Relaxed structures: P21/c La2Si2O7(011) on Fm-3m CaF2(110)

1 cell of La2Si2O7(011) on 4 of CaF2(110), with [100] along [001]; the film is strained by +0.1% and −2.8% in the plane and +1.3% along its normal. The learned potential PET-MAD placed the film on the substrate, for up to three pairs of terminations. DFT then relaxed up to 6 Å on each side of the interface, with the rest of the substrate held and the rest of the film rigid, and the same atoms of each slab alone.

The interface (40 Ca, 80 F, 24 La, 84 O and 24 Si atoms), relaxed in r2SCAN+rVV10:
252
Lattice="0 5.4269 0 -15.3495 0 0 0 0 53.76" pbc="T T F"
F -15.347 1.426 6.673
F -11.509 1.426 6.673
F -7.672 1.426 6.673
F -3.835 1.426 6.673
F -15.346 4 6.681
F -11.509 4 6.681
F -7.671 4 6.681
F -3.834 4 6.681
Ca -13.428 2.713 6.861
Ca -9.591 2.713 6.861
Ca -5.753 2.713 6.861
Ca -1.916 2.713 6.861
Ca -11.511 0 8.532
Ca -7.673 0 8.532
Ca -3.836 0 8.532
Ca 0.001 0 8.532
F -13.429 1.349 8.635
F -9.591 1.349 8.635
F -5.754 1.349 8.635
F -1.917 1.349 8.635
F -13.428 4.078 8.637
F -9.591 4.078 8.637
F -5.754 4.078 8.637
F -1.916 4.078 8.637
F -11.511 1.355 10.518
F -7.673 1.355 10.518
F -3.836 1.355 10.518
F 0.001 1.355 10.518
F -11.511 4.071 10.52
F -7.674 4.071 10.52
F -3.836 4.071 10.52
F 0.001 4.071 10.52
Ca -13.43 2.713 10.554
Ca -9.593 2.713 10.554
Ca -5.755 2.713 10.554
Ca -1.918 2.713 10.554
Ca -11.512 0 12.448
Ca -7.675 0 12.448
Ca -3.837 0 12.448
Ca 0 0 12.448
F -13.431 1.357 12.448
F -9.593 1.357 12.448
F -5.756 1.357 12.448
F -1.919 1.357 12.448
F -13.431 4.07 12.448
F -9.593 4.07 12.448
F -5.756 4.07 12.448
F -1.919 4.07 12.448
F -11.512 1.357 14.367
F -7.675 1.357 14.367
F -3.837 1.357 14.367
F 0 1.357 14.367
Ca -13.431 2.713 14.367
Ca -9.593 2.713 14.367
Ca -5.756 2.713 14.367
Ca -1.919 2.713 14.367
F -11.512 4.07 14.367
F -7.675 4.07 14.367
F -3.837 4.07 14.367
F 0 4.07 14.367
Ca -11.512 0 16.286
Ca -7.675 0 16.286
Ca -3.837 0 16.286
Ca 0 0 16.286
F -13.431 1.357 16.286
F -9.593 1.357 16.286
F -5.756 1.357 16.286
F -1.919 1.357 16.286
F -13.431 4.07 16.286
F -9.593 4.07 16.286
F -5.756 4.07 16.286
F -1.919 4.07 16.286
F -11.512 1.357 18.204
F -7.675 1.357 18.204
F -3.837 1.357 18.204
F 0 1.357 18.204
Ca -13.431 2.713 18.204
Ca -9.593 2.713 18.204
Ca -5.756 2.713 18.204
Ca -1.919 2.713 18.204
F -11.512 4.07 18.204
F -7.675 4.07 18.204
F -3.837 4.07 18.204
F 0 4.07 18.204
Ca -3.797 5.422 20.047
Ca -11.528 0 20.135
F -13.417 1.34 20.076
F -5.793 1.344 20.114
F -1.906 1.348 20.1
F -13.358 4.06 20.129
F -5.762 4.073 20.075
F -1.903 4.06 20.11
Ca -7.677 5.418 20.123
F -9.587 1.344 20.166
F -9.648 4.037 20.207
Ca -0.003 5.414 20.171
F -3.82 1.398 21.902
F -3.839 4.025 21.891
F -11.627 1.325 22.042
F -15.315 1.359 21.98
Ca -13.527 2.682 21.979
Ca -5.748 2.709 21.974
F -15.291 4.032 21.998
F -7.589 4.098 21.994
F -7.654 1.361 22.14
Ca -9.625 2.652 22.09
Ca -1.775 2.698 22.087
F -11.593 4.048 22.357
Ca -3.748 5.418 23.608
F -9.771 0.99 23.884
Ca -12.092 0.134 24.033
F -5.554 1.34 23.962
F -5.532 4.015 23.986
F -2.142 3.999 23.991
Ca -7.481 5.37 23.982
F -2.129 1.422 24.054
F -13.284 2.087 24.148
F -8.907 3.588 24.088
F -14.086 4.719 25.068
La -3.98 2.65 25.587
Ca -1.002 5.223 25.733
O -11.259 4.104 25.839
La -9.634 2.324 25.906
O -3.32 0.122 26.014
O -7.951 0.641 26.14
O -11.752 1.181 26.155
La -13.443 2.852 26.58
O -2.071 3.154 26.605
Si -11.399 5.256 26.995
O -0.073 1.476 27.118
O -5.222 4.054 27.05
O -5.162 1.355 27.168
O -8.29 3.64 27.251
Si -4.351 5.392 27.268
Si -8.373 5.238 27.472
O -9.974 0.221 27.69
Si -0.954 2.733 27.661
O -15.292 4.015 27.751
O -12.533 4.734 27.973
La -6.512 2.603 28.566
O -7.625 0.309 28.801
O -3.709 5.324 28.795
O -13.1 2.098 28.912
O -1.64 2.416 29.097
La -14.187 5.351 29.537
O -10.7 2.732 29.989
O -5.647 4.048 30.206
Si -4.575 5.268 30.18
Si -12.308 2.522 30.257
O -8.067 2.955 30.353
O -5.436 1.204 30.452
Si -1.218 2.539 30.641
O -0.188 1.319 31.04
O -12.887 3.875 30.971
O -0.439 3.917 31.039
Si -9.485 2.739 31.063
La -7.59 5.343 31.163
O -12.573 1.322 31.337
O -3.745 4.918 31.507
O -2.473 2.267 31.6
O -9.429 1.397 31.965
O -9.534 3.967 32.152
La -4.685 2.671 32.325
La -1.789 5.423 32.517
La -14.271 2.621 32.757
La -11.372 5.367 32.949
O -6.521 4.067 33.124
O -6.627 1.211 33.302
O -13.586 0.336 33.671
O -12.312 3.113 33.765
O -3.488 1.288 33.937
La -8.466 2.69 34.114
O -3.235 4.128 34.244
O -0.272 4.121 34.238
Si -6.598 5.293 34.22
O -0.492 1.276 34.321
Si -14.813 0.045 34.667
O -10.583 1.416 34.786
Si -3.794 0.056 34.948
O -7.969 5.019 35.005
Si -11.445 2.765 35.071
O -10.419 4.015 35.177
O -5.375 5.311 35.276
La -1.908 2.66 35.758
O -14.357 0.047 36.222
O -3.002 0.434 36.297
O -8.343 2.2 36.351
O -12.334 2.593 36.424
La -9.439 5.408 36.886
O -5.973 2.763 37.372
O -0.926 4.051 37.469
O -3.379 3.05 37.634
Si -15.247 5.3 37.574
Si -7.553 2.584 37.699
O -0.759 1.221 37.861
Si -11.881 2.595 37.98
O -10.849 1.365 38.327
Si -4.746 2.773 38.424
O -11.074 3.945 38.412
O -8.116 3.937 38.4
La -2.876 5.371 38.536
O -7.859 1.351 38.71
O -14.381 4.947 38.88
O -13.109 2.295 38.973
O -4.715 1.426 39.338
O -4.82 3.996 39.525
La -15.321 2.699 39.698
La -12.425 0.024 39.89
La -9.557 2.65 40.13
La -6.658 5.396 40.322
O -1.807 4.095 40.497
O -1.913 1.239 40.675
O -8.872 0.365 41.044
O -7.598 3.142 41.138
O -14.123 1.317 41.309
La -3.752 2.719 41.487
O -10.907 4.15 41.611
O -13.871 4.157 41.617
Si -1.884 5.322 41.593
O -11.128 1.305 41.694
Si -10.097 0.074 42.036
O -5.894 1.467 42.213
Si -14.444 0.079 42.309
O -3.299 5.129 42.297
Si -6.761 2.831 42.48
O -5.703 4.061 42.47
O -0.677 5.321 42.642
La -12.445 2.672 43.214
O -9.591 0.134 43.56
O -13.732 0.444 43.703
O -3.639 2.359 43.82
O -7.603 2.785 43.874
La -4.792 0.11 44.134
O -1.187 2.725 44.682
O -11.487 4.167 44.796
Si -10.492 0.015 44.916
O -11.52 1.253 45.108
Si -2.773 2.823 45.086
O -13.943 3.083 45.059
Si -6.993 2.825 45.418
O -6.054 1.499 45.533
O -3.056 4.382 45.505
O -6.271 4.26 45.618
Si -15.332 2.747 45.783
La -13.352 5.309 45.808
O -9.49 5.313 46.165
O -2.997 1.85 46.368
O -15.301 1.297 46.53
O -8 2.573 46.656
La -7.577 0.293 46.934
O -0.211 3.955 46.856
La -1.851 0.084 47.065

The strained slab of P21/c La2Si2O7(011) alone (24 La, 84 O and 24 Si atoms), relaxed in r2SCAN+rVV10:
132
Lattice="0 5.4269 0 -15.3495 0 0 0 0 34.56" pbc="T T F"
La -3.742 2.851 6.64
O -11.679 1.182 6.697
La -9.561 2.276 6.688
O -11.122 3.976 6.668
O -3.321 5.157 6.876
O -7.874 0.796 7.091
O -1.759 2.607 7.323
Si -11.386 5.28 7.595
La -13.318 2.732 7.719
O -4.96 1.42 8.011
O -8.355 3.681 8.034
O -5.303 4.09 8.001
Si -4.306 5.374 8.139
Si -8.393 5.281 8.308
O -10.003 0.327 8.371
O -15.102 1.335 8.469
Si -0.8 2.567 8.613
O -12.578 4.882 8.58
O -15.171 3.863 8.713
La -6.516 2.567 9.409
O -7.708 0.274 9.697
O -3.672 5.293 9.668
O -12.857 2.118 9.803
O -1.706 2.489 9.968
La -14.191 5.371 10.34
O -10.599 2.758 10.887
O -5.6 4.013 11.064
Si -4.534 5.239 11.052
Si -12.189 2.541 11.204
O -5.41 1.173 11.303
O -7.977 2.93 11.259
Si -1.194 2.556 11.498
O -0.152 1.333 11.86
O -12.806 3.889 11.866
O -0.39 3.914 11.922
Si -9.399 2.738 11.959
La -7.541 5.34 12.046
O -12.524 1.319 12.22
O -3.696 4.916 12.39
O -2.424 2.264 12.483
O -9.38 1.394 12.848
O -9.485 3.965 13.035
La -4.636 2.668 13.209
La -1.74 5.42 13.4
La -14.222 2.619 13.641
La -11.323 5.364 13.832
O -6.472 4.064 14.007
O -6.578 1.208 14.185
O -13.537 0.333 14.554
O -12.263 3.11 14.649
O -3.439 1.286 14.82
La -8.417 2.687 14.997
O -3.186 4.126 15.127
O -0.223 4.118 15.121
Si -6.549 5.29 15.103
O -0.444 1.274 15.204
Si -14.764 0.042 15.55
O -10.534 1.414 15.669
Si -3.745 0.053 15.832
O -7.92 5.016 15.889
Si -11.396 2.763 15.954
O -10.37 4.012 16.061
O -5.326 5.308 16.16
La -1.859 2.657 16.641
O -14.308 0.044 17.105
O -2.953 0.431 17.18
O -8.294 2.198 17.234
O -12.285 2.59 17.308
La -9.39 5.405 17.77
O -5.923 2.76 18.255
O -0.877 4.049 18.352
O -3.33 3.047 18.517
Si -15.198 5.297 18.457
Si -7.504 2.581 18.582
O -0.71 1.219 18.744
Si -11.832 2.592 18.864
O -10.8 1.363 19.21
Si -4.697 2.77 19.308
O -11.025 3.943 19.295
O -8.067 3.934 19.283
La -2.827 5.368 19.419
O -7.81 1.348 19.593
O -14.332 4.944 19.763
O -13.06 2.293 19.856
O -4.666 1.423 20.221
O -4.771 3.993 20.408
La -15.272 2.697 20.582
La -12.376 0.022 20.773
La -9.508 2.647 21.014
La -6.609 5.393 21.205
O -1.758 4.093 21.38
O -1.864 1.236 21.558
O -8.823 0.362 21.927
O -7.549 3.139 22.021
O -14.074 1.314 22.193
La -3.703 2.716 22.37
O -10.858 4.147 22.494
O -13.822 4.154 22.5
Si -1.835 5.319 22.476
O -11.079 1.302 22.577
Si -10.048 0.071 22.919
O -5.845 1.464 23.096
Si -14.395 0.076 23.192
O -3.25 5.126 23.18
Si -6.712 2.828 23.363
O -5.654 4.058 23.353
O -0.628 5.319 23.525
La -12.396 2.669 24.097
O -9.542 0.131 24.444
O -13.683 0.441 24.586
O -3.59 2.357 24.703
O -7.554 2.782 24.757
La -4.743 0.107 25.017
O -1.138 2.723 25.566
O -11.438 4.164 25.679
Si -10.443 0.013 25.8
O -13.894 3.08 25.942
O -11.471 1.25 25.992
Si -2.724 2.82 25.969
Si -6.944 2.822 26.301
O -6.005 1.496 26.417
O -3.007 4.379 26.388
O -6.222 4.257 26.501
Si -15.283 2.744 26.666
La -13.303 5.306 26.692
O -9.441 5.31 27.048
O -2.948 1.847 27.252
O -15.252 1.294 27.413
O -7.951 2.57 27.539
O -0.162 3.952 27.739
La -7.528 0.291 27.817
La -1.802 0.081 27.949
